Relaxed surfaces of Ti5O7 (C2/m)

Miller indices refer to the conventional cell with roughly a = 9.4 Å, b = 4.0 Å, c = 6.6 Å, beta = 98.1°. A slab's termination, or an adsorbate's site, needn't be the most stable one. Unless it was free, the lattice is the bulk crystal's, which may come from another functional.

A (20-3) slab (35 O and 25 Ti atoms), relaxed in r2SCAN:
60
Lattice="4.056 0 0 2.028 14.4641 0 0 0 23.1655" pbc="T T F"
O 2.028 0.007 7.246
O 4.056 2.076 7.289
O 4.056 6.401 7.252
O 2.028 4.116 7.436
O 2.028 8.153 7.372
O 4.056 10.33 7.409
O 2.028 12.493 7.36
Ti 2.028 2.136 7.517
Ti 4.056 8.384 7.539
Ti 4.056 0.098 7.624
Ti 2.028 6.008 7.581
Ti 4.056 12.228 7.58
Ti 4.056 1.956 9.426
Ti 2.028 8.311 9.399
Ti 2.028 12.331 9.449
O 2.028 2.156 9.466
Ti 2.028 4.235 9.455
O 2.028 6.256 9.527
O 4.056 8.228 9.527
O 2.028 10.318 9.505
Ti 4.056 10.329 9.456
O 2.028 14.405 9.538
O 4.056 4.041 9.564
O 4.056 12.419 9.583
Ti 4.056 0.126 11.491
O 2.028 12.483 11.5
O 4.056 2.097 11.578
O 2.028 4.125 11.613
Ti 4.056 4.125 11.565
Ti 2.028 6.19 11.583
O 4.056 6.19 11.583
O 2.028 8.254 11.553
Ti 4.056 8.254 11.601
O 4.056 10.283 11.588
Ti 4.056 12.254 11.675
O 4.056 14.361 11.665
O 4.056 4.151 13.639
O 2.028 6.124 13.638
O 4.056 8.339 13.601
O 4.056 12.439 13.627
O 2.028 14.424 13.582
Ti 2.028 0.048 13.716
O 2.028 2.061 13.66
Ti 4.056 2.051 13.709
Ti 2.028 8.144 13.71
O 2.028 10.223 13.699
Ti 4.056 10.423 13.74
Ti 2.028 4.068 13.766
Ti 4.056 12.281 15.541
Ti 4.056 0.151 15.585
Ti 4.056 3.995 15.626
Ti 2.028 6.371 15.584
Ti 2.028 10.244 15.649
O 2.028 8.263 15.729
O 4.056 2.049 15.757
O 2.028 4.226 15.793
O 4.056 14.351 15.806
O 4.056 5.978 15.913
O 4.056 10.303 15.876
O 2.028 12.373 15.919

A (010) slab (42 O and 30 Ti atoms), relaxed in r2SCAN:
72
Lattice="6.5498 0 0 1.345 9.1571 0 0 0 24.8401" pbc="T T F"
O 1.947 0.637 7.095
O 5.889 1.928 7.106
O 2.006 7.229 7.106
O 5.948 8.52 7.095
O 0.672 4.579 7.248
Ti 1.174 2.699 7.399
O 3.151 2.991 7.437
O 4.743 6.166 7.437
Ti 6.72 6.458 7.399
Ti 0 0 7.456
Ti 4.059 1.256 7.483
Ti 3.836 7.901 7.483
Ti 5.905 1.918 9.197
Ti 1.99 7.24 9.197
Ti 3.349 3.393 9.34
O 5.285 3.9 9.329
Ti 0.672 4.579 9.261
O 2.609 5.258 9.329
Ti 4.546 5.764 9.34
O 0 0 9.403
O 3.96 1.372 9.412
O 1.336 2.626 9.386
O 6.559 6.531 9.386
O 3.935 7.786 9.412
O 5.836 1.938 11.314
O 2.059 7.219 11.314
O 1.938 0.697 11.438
O 3.215 3.132 11.383
O 0.672 4.579 11.367
O 4.68 6.025 11.383
O 5.957 8.46 11.438
Ti 0 0 11.458
Ti 3.914 1.175 11.46
Ti 1.22 2.616 11.487
Ti 6.674 6.541 11.487
Ti 3.981 7.982 11.46
Ti 6.002 1.963 13.353
Ti 3.308 3.404 13.38
O 5.284 3.881 13.402
Ti 0.672 4.579 13.382
O 2.611 5.276 13.402
Ti 4.586 5.753 13.38
Ti 1.893 7.195 13.353
O 0 0 13.474
O 4.007 1.447 13.457
O 1.386 2.64 13.526
O 6.509 6.517 13.526
O 3.888 7.71 13.457
O 3.263 3.207 15.428
O 0.672 4.579 15.437
O 4.632 5.95 15.428
O 1.937 0.679 15.511
Ti 3.874 1.185 15.5
O 5.886 1.952 15.454
O 2.009 7.205 15.454
Ti 4.021 7.972 15.5
O 5.958 8.478 15.511
Ti 0 0 15.579
Ti 1.318 2.661 15.643
Ti 6.577 6.496 15.643
O 4.071 1.587 17.403
Ti 6.048 1.879 17.441
Ti 3.163 3.323 17.357
Ti 0.672 4.579 17.384
Ti 4.731 5.834 17.357
Ti 1.847 7.278 17.441
O 3.824 7.57 17.403
O 0 0 17.592
O 1.333 2.651 17.734
O 5.275 3.942 17.745
O 2.619 5.216 17.745
O 6.561 6.506 17.734

A (401) slab (35 O and 25 Ti atoms), relaxed in r2SCAN:
60
Lattice="4.056 0 0 -2.028 14.5132 0 0 0 23.1696" pbc="T T F"
O 0 5.978 7.137
O 0 2.035 7.171
O 2.028 4.133 7.159
O 2.028 0.123 7.328
O 0 10.362 7.429
O 2.028 12.456 7.395
O 2.028 8.201 7.531
Ti 2.028 10.434 7.52
Ti 2.028 14.304 7.493
Ti 2.028 2.133 7.595
Ti 0 4.092 7.609
Ti 2.028 6.197 7.563
Ti 2.028 4.21 9.362
Ti 2.028 8.281 9.385
Ti 0 10.385 9.386
Ti 2.028 0.065 9.501
O 2.028 2.091 9.477
O 2.028 6.256 9.529
Ti 2.028 12.313 9.457
O 0 12.464 9.512
O 2.028 14.408 9.463
O 0 4.169 9.567
O 2.028 10.269 9.572
O 0 8.385 9.688
Ti 2.028 1.858 11.434
O 2.028 4.054 11.48
O 2.028 8.19 11.516
Ti 0 4.211 11.588
Ti 2.028 6.137 11.582
O 0 10.419 11.571
Ti 0 12.431 11.585
O 2.028 12.431 11.585
O 0 14.442 11.599
O 0 2.158 11.654
O 0 6.294 11.69
Ti 0 8.49 11.736
O 2.028 1.963 13.482
O 0 0.079 13.597
O 0 4.092 13.641
O 2.028 6.179 13.602
O 0 8.257 13.692
Ti 0 10.283 13.669
O 2.028 10.453 13.707
O 0 12.397 13.658
Ti 2.028 12.549 13.713
Ti 0 2.068 13.785
Ti 0 6.138 13.807
Ti 0 14.476 13.784
O 0 2.147 15.638
Ti 0 4.151 15.607
Ti 2.028 6.256 15.56
Ti 0 8.215 15.574
Ti 2.028 14.427 15.65
Ti 2.028 10.557 15.677
O 0 14.499 15.74
O 0 10.225 15.842
O 2.028 12.406 15.775
O 2.028 4.37 16.033
O 0 6.215 16.011
O 2.028 8.313 15.998

A (10-1) slab (28 O and 20 Ti atoms), relaxed in r2SCAN with the first 18 atoms held:
48
Lattice="4.056 0 0 0 10.5329 0 0 0 25.7971" pbc="T T F"
Ti 0 2.346 10.813
O 0 0.356 11.105
Ti 0 8.884 11.483
O 2.028 8.945 11.574
O 0 6.885 11.929
Ti 2.028 6.885 11.929
O 2.028 4.825 12.283
Ti 0 4.886 12.375
O 0 2.88 12.753
Ti 0 0.891 13.044
O 2.028 0.744 13.243
O 0 9.377 13.462
Ti 2.028 9.231 13.66
O 2.028 7.241 13.952
Ti 2.028 5.236 14.33
O 0 5.296 14.421
Ti 0 3.237 14.776
O 2.028 3.237 14.776
O 2.028 7.959 7.395
O 0 6.035 7.644
Ti 0 7.949 7.638
Ti 2.028 5.919 8.053
O 2.028 3.996 8.302
O 0 1.959 8.682
Ti 2.028 2.166 8.796
O 2.028 0.093 8.959
Ti 0 10.524 9.15
Ti 2.028 8.623 9.357
O 0 8.405 9.52
O 2.028 6.537 9.898
Ti 2.028 4.519 10.232
O 0 4.388 10.407
O 2.028 2.497 10.727
O 0 1.16 15.116
Ti 2.028 1.303 15.226
O 2.028 9.764 15.558
Ti 2.028 7.788 15.994
O 0 7.574 16.064
O 2.028 5.727 16.307
Ti 0 5.488 16.697
O 0 3.626 16.803
Ti 0 1.689 17.05
O 2.028 1.591 17.31
Ti 2.028 10.076 17.428
O 0 10.222 17.797
Ti 0 8.124 17.92
O 2.028 8.197 18.115
O 0 6.235 18.292
